Relaxed structures: amorphous Si52Ca29P19 oxide

A learned potential made each cell by melting and quenching, and DFT then relaxed it at 0 K.

A cell of the glass, with its volume free (Ca10O63P6Si19), relaxed in r2SCAN+rVV10:
98
Lattice="10.9637 0 0 0 10.9637 0 0 0 10.9637" pbc="T T T"
Ca 1.719 3.757 0.22
O 10.551 2.066 0.401
O 7.232 0.623 0.74
O 3.459 1.795 0.723
O 4.407 7.316 0.804
Ca 1.936 8.111 0.827
Si 7.7 10.057 0.772
O 6.317 9.189 0.874
Si 6.024 7.585 1.118
O 9.495 6.071 1.185
O 6.327 3.671 1.261
P 10.33 2.666 1.783
O 8.875 3.154 1.83
O 8.688 9.769 2.018
O 0.456 3.657 2.102
Si 3.458 1.225 2.203
O 4.076 10.534 2.256
O 0.925 6.682 2.372
O 6.583 6.974 2.443
Ca 7.615 5.027 2.511
O 1.911 0.942 2.63
Si 10.348 6.435 2.553
Ca 6.695 1.858 2.812
O 10.323 1.508 2.889
O 2.449 8.775 2.93
O 4.424 1.944 3.233
O 9.798 7.801 3.338
Si 9.551 9.402 3.31
O 0.092 10.037 3.264
Si 0.599 0.606 3.441
P 3.591 9.613 3.446
O 9.851 5.323 3.645
O 4.685 8.552 3.8
O 7.25 3.596 4.232
O 6.406 0.129 4.444
Ca 1.169 7.683 4.522
O 8.86 10.017 4.622
O 3.273 10.394 4.679
O 5.196 6.134 4.794
O 0.858 0.976 5.006
Si 5.464 7.745 4.982
O 6.933 8.387 4.962
Si 7.314 9.98 5.118
O 10.557 3.292 5.208
Si 10.266 4.915 5.185
Ca 4.381 1.272 5.361
O 4.073 3.588 5.663
Si 7.619 3.949 5.723
O 0.488 5.768 5.807
Si 4.871 4.923 5.851
Si 0.161 2.02 5.974
O 8.825 5.004 5.971
O 0.32 8.996 6.092
O 8.005 2.563 6.54
O 6.318 4.47 6.538
O 4.908 8.034 6.53
O 9.973 1.19 6.827
O 7.348 10.169 6.773
O 5.855 1.195 7.166
O 1.122 2.608 7.154
O 4.231 5.649 7.219
O 3.308 1.483 7.63
P 8.899 1.978 7.628
P 0.55 8.887 7.554
P 6.687 0.131 7.813
Si 5.007 7 7.79
Ca 4.897 3.147 8.021
O 1.273 7.663 8.035
O 1.346 10.154 8.06
Ca 1.306 5.492 8.16
O 6.556 6.653 8.173
P 2.159 2.206 8.25
O 10.127 9.001 8.344
O 8.025 0.916 8.403
O 9.438 2.913 8.628
O 2.542 3.536 8.881
O 6.101 10.367 8.957
O 4.251 7.313 9.168
O 1.479 1.355 9.356
Si 7.301 6.114 9.514
O 8.877 6.409 9.488
Si 1.556 10.669 9.623
O 7.083 4.508 9.787
O 5.66 2.429 9.958
Si 10.054 9.147 9.977
O 0.069 5.083 10.094
O 4.625 4.891 10.419
O 8.574 9.545 10.436
O 2.795 10.082 10.394
O 0.176 10.273 10.411
Si 3.935 6.38 10.488
Ca 8.365 2.356 10.641
O 2.38 6.136 10.617
Si 10.072 6.228 10.586
Ca 4.856 0.238 10.679
Si 5.836 3.825 10.734
O 10.672 7.789 10.676
O 6.701 6.857 10.79

A cell of the glass, with its volume free (Ca10O66P8Si18), relaxed in r2SCAN+rVV10:
102
Lattice="11.1017 0 0 0 11.1017 0 0 0 11.1017" pbc="T T T"
Si 0.234 1.369 0.229
Si 1.388 8.096 0.36
O 1.245 0.204 0.62
Ca 4.519 3.046 0.606
O 6.501 7.223 0.631
Ca 8.778 8.406 0.814
O 4.793 10.304 0.83
O 6.765 4.485 0.947
Si 0.878 5.362 1.056
O 10.355 5.527 1.244
O 1.68 6.711 1.199
O 2.553 2.486 1.417
Ca 4.384 7.842 1.418
O 0.059 2.392 1.535
O 1.882 9.081 1.533
O 5.244 1.58 2.029
O 4.372 5.495 2.072
Si 1.634 10.589 2.106
Si 4.713 0.085 2.271
P 1.438 2.88 2.299
O 1.364 4.439 2.291
P 7.448 4.43 2.349
O 8.226 5.801 2.438
O 8.352 9.641 2.528
O 8.247 3.235 2.62
O 3.112 11.045 2.614
P 9.814 6.001 2.666
O 10.039 7.466 2.743
O 0.382 10.747 3.074
O 5.821 10.443 3.206
O 6.297 4.541 3.386
P 4.684 4.951 3.435
O 4.234 8.217 3.459
Si 7.425 10.381 3.597
Ca 9.975 1.648 3.748
O 1.281 2.424 3.706
O 10.264 5.047 3.698
O 4.04 3.664 3.801
O 7.95 0.767 3.906
Ca 6.191 2.104 4.163
Ca 10.202 9.257 4.486
O 4.679 5.923 4.613
O 4.25 1.057 4.802
Si 4.361 7.555 4.866
O 7.65 9.502 5.016
Ca 2.799 2.62 5.461
O 9.892 7.141 5.643
Ca 11.07 5.216 5.713
O 2.959 7.546 5.73
O 3.186 10.115 5.739
O 10.284 0.531 5.769
O 10.574 2.998 5.867
O 5.495 8.042 5.9
P 4.297 0.103 5.978
O 6.272 3.224 6.041
O 7.835 5.447 5.966
O 5.66 10.547 5.971
O 0.7 9.006 6.097
O 2.291 4.754 6.242
Si 2.249 8.893 6.292
Si 6.66 9.122 6.307
Si 8.643 6.748 6.533
P 10.881 1.668 6.564
O 1.28 1.512 6.832
Si 6.869 4.421 6.83
O 7.759 7.988 6.968
O 3.937 0.857 7.236
O 5.728 5.436 7.474
P 2.053 5.169 7.665
O 1.187 6.375 7.824
O 6.57 9.739 7.941
O 10.214 1.775 8.018
O 9.386 6.145 7.954
O 2.414 8.919 7.965
O 7.792 4.033 8.162
O 1.272 3.937 8.264
Ca 10.998 8.339 8.289
O 3.335 5.19 8.543
O 8.479 0.049 8.596
Ca 2.298 0.594 8.71
Si 4.816 5.885 8.669
O 4.597 7.483 8.748
O 0.088 10.563 8.829
Si 9.998 0.488 9.025
Si 8.811 4.986 8.958
Si 3.476 8.574 9.129
P 7.447 10.113 9.117
O 4.107 10.009 9.458
O 10.037 4.12 9.581
Si 0.486 3.742 9.657
O 8.189 9.026 9.82
O 0.921 2.237 10.103
O 5.379 5.345 10.114
O 6.521 10.911 10.082
O 8.062 5.746 10.186
O 4.244 1.337 10.281
O 2.708 8.037 10.444
Si 4.917 11.019 10.463
O 9.93 0.952 10.631
O 1.19 4.715 10.733
O 11.094 8.165 10.728
Si 6.672 5.84 11.01

A cell of the glass, with its volume free (Ca11O64P6Si19), relaxed in r2SCAN+rVV10:
100
Lattice="11.1022 0 0 0 11.1022 0 0 0 11.1022" pbc="T T T"
O 8.596 0.84 0.136
P 10.101 0.423 0.205
O 4.176 9.716 0.343
P 7.305 7.426 0.412
Ca 10.787 8.407 0.488
O 6.764 2.693 0.658
Si 4.21 0.238 0.815
O 2.096 6.411 0.79
Ca 5.431 5.03 0.978
O 7.896 6.064 1.194
O 1.336 3.554 1.283
P 9.496 5.811 1.377
O 6.66 8.222 1.489
O 10.466 10.895 1.533
O 5.652 0.531 1.555
O 9.691 4.398 1.802
Ca 1.009 1.386 1.895
Si 6.534 1.791 2.042
O 3.098 0.306 2.053
O 4.304 6.473 2.336
Si 2.725 6.67 2.261
O 10.009 6.907 2.311
O 3.584 3.625 2.519
O 7.969 1.465 2.634
Si 1.982 4.015 2.639
O 2.212 8.172 2.62
O 5.792 2.763 3.119
O 1.872 5.555 3.167
Ca 5.565 8.151 3.443
Si 3.508 11.039 3.638
O 10.399 1.933 3.726
O 1.535 2.933 3.799
Si 4.298 2.857 3.761
O 4.689 10.057 3.799
Si 8.861 1.3 3.972
Si 1.886 8.691 4.12
O 3.742 1.437 4.246
O 2.064 10.366 4.164
O 8.954 10.934 4.48
Ca 10.384 6.285 4.605
O 0.393 8.395 4.564
Si 0.239 2.781 4.809
O 4.064 3.922 5.025
O 3.02 7.939 5.017
O 8.314 2.377 5.081
Ca 10.909 10.517 5.142
O 11.06 4.196 5.445
O 8.345 5.812 5.409
O 6.546 7.592 5.365
O 5.892 2.75 5.911
O 5.901 5.285 5.873
O 0.506 1.616 5.973
P 7.145 6.414 6.053
P 5.085 4.032 6.198
Si 7.394 2.296 6.374
Si 3.042 7.891 6.656
O 7.232 0.814 6.941
O 10.842 6.757 6.915
O 10.211 9.441 6.938
O 1.67 8.651 7.14
O 4.274 8.845 7.12
O 3.176 6.424 7.236
O 4.04 0.577 7.423
Ca 1.134 4.994 7.426
Si 0.129 8.22 7.351
O 7.758 3.45 7.463
Si 0.317 1.663 7.64
O 4.523 4.039 7.578
O 7.221 6.538 7.582
O 9.865 2.118 7.875
Si 4.394 10.247 7.953
O 0.255 0.135 8.17
O 1.36 2.694 8.272
Si 7.16 0.06 8.368
Si 9.093 3.437 8.387
O 10.048 4.681 8.521
O 5.942 10.122 8.508
Ca 5.092 6.372 8.603
Si 10.183 10.113 8.583
O 8.575 10.453 8.591
Ca 3.543 2.209 8.834
Ca 9.145 6.711 8.934
O 10.761 8.505 8.958
O 3.295 9.96 9.184
O 6.83 1.274 9.446
O 1.483 5.603 9.543
O 8.582 3.202 9.949
O 3.427 7.657 10.063
O 10.299 10.398 10.29
O 4.009 5.167 10.363
Si 2.702 6.104 10.417
P 3.085 9.147 10.461
Si 7.686 2.022 10.58
O 6.354 6.694 10.556
Ca 0.036 4.043 10.661
O 3.826 1.263 10.798
O 8.457 8.084 10.786
O 10.942 1.646 11.017
O 1.725 9.261 11.027
O 10.109 6.078 11.079

A cell of the glass, with its volume free (Ca10O66P8Si18), relaxed in r2SCAN+rVV10:
102
Lattice="11.1337 0 0 0 11.1337 0 0 0 11.1337" pbc="T T T"
O 10.753 6.742 0.126
O 1.058 0.627 0.417
O 3.217 10.169 0.418
O 7.823 1.52 0.482
O 3.666 6.713 0.464
O 7.967 4.526 0.763
Si 5.141 7.129 0.836
O 8.293 7.084 0.763
O 5.515 8.702 0.796
O 11.006 3.438 0.872
Ca 3.796 4.198 0.944
O 7.883 9.728 1.001
Si 6.29 10.065 1.135
Ca 9.932 1.483 1.164
Ca 1.65 7.339 1.182
Si 2.135 10.857 1.314
Ca 10.14 5.349 1.735
Si 8.5 8.392 1.691
O 1.233 9.624 2.031
O 10.041 8.492 2.119
O 5.957 3.577 2.283
Si 7.453 4.048 2.278
O 5.464 6.616 2.35
O 2.499 0.796 2.498
O 6.069 10.709 2.616
O 10.234 11.113 2.717
O 8.783 3.158 2.83
O 0.887 5.816 2.819
Si 10.906 9.709 2.831
O 2.887 4.03 2.942
O 7.591 8.099 3.014
O 7.728 5.484 3.078
Si 6.743 6.753 3.337
O 0.249 3.312 3.509
Si 1.463 4.468 3.478
Si 2.808 0.737 4.086
Si 9.877 3.172 4.078
O 4.118 10.83 4.092
P 5.638 11.063 4.063
Ca 4.759 3.395 4.221
O 0.021 9.124 4.357
O 6.045 1.286 4.52
O 6.157 6.857 4.818
O 1.614 11.1 4.812
O 9.719 1.805 4.942
O 3.147 2.011 4.949
O 9.588 4.543 4.862
O 6.238 9.981 4.998
O 1.674 4.662 5.162
O 6.619 4.107 5.383
Si 0.682 10.031 5.515
O 4.108 8.754 5.844
O 8.5 6.742 5.982
O 2.396 6.869 6.023
Si 9.619 5.585 6.066
O 11.125 6.28 6.051
P 1.427 5.705 6.263
Si 6.896 6.895 6.257
O 10.615 10.884 6.27
P 10.22 1.312 6.361
Si 5.488 9.417 6.405
O 4.418 4.117 6.521
O 1.523 9.203 6.61
P 5.934 4.272 6.734
O 0.27 2.104 6.785
Si 2.867 8.28 6.777
O 6.599 8.334 6.926
Ca 2.546 2.777 7.066
O 8.985 1.206 7.215
Ca 6.63 1.288 7.211
O 6.219 5.783 7.221
O 9.43 4.791 7.435
O 5.268 10.575 7.454
O 1.667 5.057 7.591
O 6.498 3.373 7.788
O 3.383 8.147 8.263
O 4.068 1.709 8.618
O 10.57 6.753 8.767
Ca 9.394 10.58 8.763
Si 9.735 5.343 8.913
O 1.558 0.114 9.08
O 7.446 0.489 9.297
Ca 3.66 10.357 9.342
Ca 3.001 6.108 9.364
O 4.256 4.061 9.642
O 10.599 4.255 9.644
O 8.316 5.71 9.604
P 4.394 2.564 9.839
O 1.277 2.474 9.857
P 0.816 0.989 10.031
O 10.434 0.95 9.969
P 11.001 7.631 10.029
O 1.365 7.854 10.007
O 10.151 8.877 9.968
O 5.993 2.327 10.144
P 6.879 1.119 10.547
Si 0.653 3.817 10.67
O 1.832 4.865 10.888
O 6.07 6.256 10.928
Si 7.631 5.873 11.031
O 5.873 0.017 11.127
O 3.743 2.123 11.124

A cell of the glass, with its volume free (Ca11O64P6Si19), relaxed in r2SCAN+rVV10:
100
Lattice="11.2248 0 0 0 11.2248 0 0 0 11.2248" pbc="T T T"
Si 8.955 1.259 0.01
O 7.582 6.206 0.348
O 9.415 10.985 0.338
Si 4.36 9.451 0.539
Si 1.927 1.749 0.652
O 6.575 3.681 0.822
Si 6.39 5.303 0.935
P 8.999 6.746 0.927
Ca 10.921 3.767 1.011
O 0.823 9.569 1.128
O 3.441 1.892 1.226
O 9.695 5.469 1.35
O 4.512 8.096 1.412
O 8.415 1.861 1.505
O 4.457 10.711 1.495
O 0.804 1.725 1.797
Si 7.028 2.596 1.917
O 8.657 7.652 2.096
Si 4.296 0.903 2.238
O 5.86 1.491 2.294
Ca 10.498 0.034 2.379
O 6.152 5.583 2.521
O 0.726 7.195 2.482
Si 1.025 8.789 2.584
O 1.2 4.499 2.675
O 3.157 6.293 2.816
Si 3.807 7.759 2.821
Si 1.58 5.956 3.138
O 2.622 8.87 3.057
O 7.315 3.338 3.344
O 3.45 0.795 3.567
Ca 1.984 2.542 3.63
O 0.246 9.682 3.619
Si 6.41 4.643 3.862
O 4.858 7.889 4.044
Ca 7.836 7.614 4.088
O 9.404 1.22 4.16
O 6.484 9.774 4.225
O 5.001 3.965 4.303
Ca 7.094 0.778 4.377
O 0.6 0.959 4.723
O 1.48 6.111 4.802
O 7.146 5.543 4.937
P 10.542 1.705 5.04
P 5.456 8.979 5.047
O 10.856 3.18 5.056
Ca 2.07 10.453 5.135
O 5.379 1.582 5.531
O 9.479 7.937 5.522
O 2.973 2.991 5.609
Si 4.589 2.985 5.574
O 4.346 9.839 5.599
O 6.198 8.128 6.058
Si 1.324 6.915 6.19
O 1.434 8.494 6.324
O 7.845 0.147 6.468
Ca 1.204 4.001 6.47
O 10.131 1.337 6.566
O 11.062 6.456 6.781
O 5.176 3.794 6.875
P 9.831 7.497 6.902
Ca 6.728 6.15 7.059
Ca 5.466 0.002 7.179
O 2.364 6.114 7.214
P 8.857 0.796 7.359
O 1.295 10.667 7.463
O 8.761 6.855 7.718
O 10.435 8.722 7.722
O 8.233 2.122 7.916
Si 0.832 9.208 7.951
O 1.32 2.91 8.37
O 9.477 0.041 8.485
Si 5.165 3.678 8.507
O 4.744 9.554 8.5
O 5.597 1.848 8.557
O 5.098 5.407 8.55
Si 2.259 6.573 8.826
O 1.363 7.873 8.779
Ca 0.306 0.983 8.943
O 7.23 9.725 8.903
Si 7.083 2.237 9.107
O 6.715 3.81 9.225
O 3.747 3.454 9.32
P 5.922 9.138 9.311
O 6.085 7.556 9.371
Si 2.156 3.658 9.504
O 1.703 5.235 9.554
O 3.535 7.054 9.672
O 0.479 9.865 9.692
Si 4.987 6.402 9.789
Ca 9.302 9.353 9.894
O 7.56 1.374 10.361
O 10.128 2.192 10.677
O 5.673 9.494 10.821
O 1.722 0.461 10.899
O 2.982 9.432 10.916
Si 1.489 10.045 10.941
O 1.696 3.09 10.973
O 9.638 7.484 11.01
O 5.136 5.703 11.223

A cell of the glass, with its volume free (Ca10O63P6Si19), relaxed in r2SCAN+rVV10:
98
Lattice="11.105 0 0 0 11.105 0 0 0 11.105" pbc="T T T"
O 1.28 6.246 0.053
O 6.465 6.331 0.392
O 4.111 9.008 0.374
Si 9.059 3.962 0.533
O 8.974 2.36 0.706
Ca 7.192 9.174 0.72
O 3.835 6.153 0.894
Si 4.066 10.543 0.914
O 8.819 10.867 0.962
O 0.703 1.3 1.226
Si 5.266 5.702 1.346
O 5.643 10.903 1.274
Si 4.187 3.153 1.445
O 5.475 4.106 1.475
P 0.884 6.473 1.457
O 10.452 6.82 1.566
Si 8.775 1.138 1.768
O 9.041 4.703 1.978
O 0.845 5.027 2.248
O 4.663 1.852 2.252
O 2.898 3.675 2.26
O 1.614 7.446 2.318
O 3.192 10.505 2.274
Si 5.866 0.82 2.534
O 7.346 1.444 2.525
O 8.055 7.137 2.481
Ca 3.718 7.938 2.511
Si 9.358 6.176 2.61
Si 0.36 1.446 2.745
O 6.057 8.72 2.742
O 5.492 6.269 2.846
O 9.837 1.375 3.012
P 1.744 4.137 3.168
Si 6.646 7.36 3.312
O 0.872 2.891 3.445
O 1.046 0.264 3.684
Si 2.578 10.863 3.752
O 5.679 0.191 3.984
O 9.873 6.216 4.136
O 2.258 4.831 4.365
O 2.892 9.417 4.454
O 3.337 0.889 4.645
O 7.391 4.148 4.792
O 6.768 6.922 4.848
Ca 7.911 1.981 4.987
Si 4.819 0.608 5.312
O 9.019 8.444 5.254
O 8.184 10.839 5.277
Si 7.119 5.459 5.617
Si 9.601 6.944 5.594
Si 3.437 9.228 6.022
O 5.606 1.693 6.145
Ca 3.492 5.609 6.183
O 4.073 7.803 6.227
P 8.654 9.714 6.168
O 4.611 10.388 6.269
O 9.692 2.139 6.403
O 8.483 6.058 6.386
O 10.974 7.07 6.423
O 5.877 5.348 6.67
O 2.103 9.733 6.837
Ca 0.264 0.548 6.909
O 1.475 2.529 6.867
O 9.902 10.031 6.949
O 7.497 9.298 7.108
Ca 6.217 7.486 7.62
O 2.03 6.125 7.697
P 9.216 2.343 7.833
Ca 5.725 3.342 7.836
O 7.706 2.151 7.91
O 3.392 3.871 7.922
Si 0.643 6.872 7.853
Ca 6.378 0.05 8.024
P 2.118 3.047 8.092
O 9.568 3.816 8.273
Si 1.806 9.572 8.469
O 0.935 8.235 8.679
O 9.982 1.435 8.771
O 10.717 6.04 8.805
O 2.479 1.862 9.046
O 1.118 3.865 9.008
O 0.948 10.796 8.954
O 3.314 9.571 9.069
O 5.124 1.546 9.183
Si 10.712 4.508 9.212
O 7.528 6.504 9.263
O 4.57 7.305 9.31
O 5.638 4.793 9.657
O 5.95 9.539 9.705
Ca 3.148 5.653 9.823
Si 4.518 8.793 9.833
Si 3.79 1.679 10.003
P 6.847 5.538 10.158
Ca 10.79 0.445 10.568
O 7.815 4.427 10.707
O 10.386 4.252 10.772
O 3.435 0.431 10.971
O 3.726 2.972 11.019
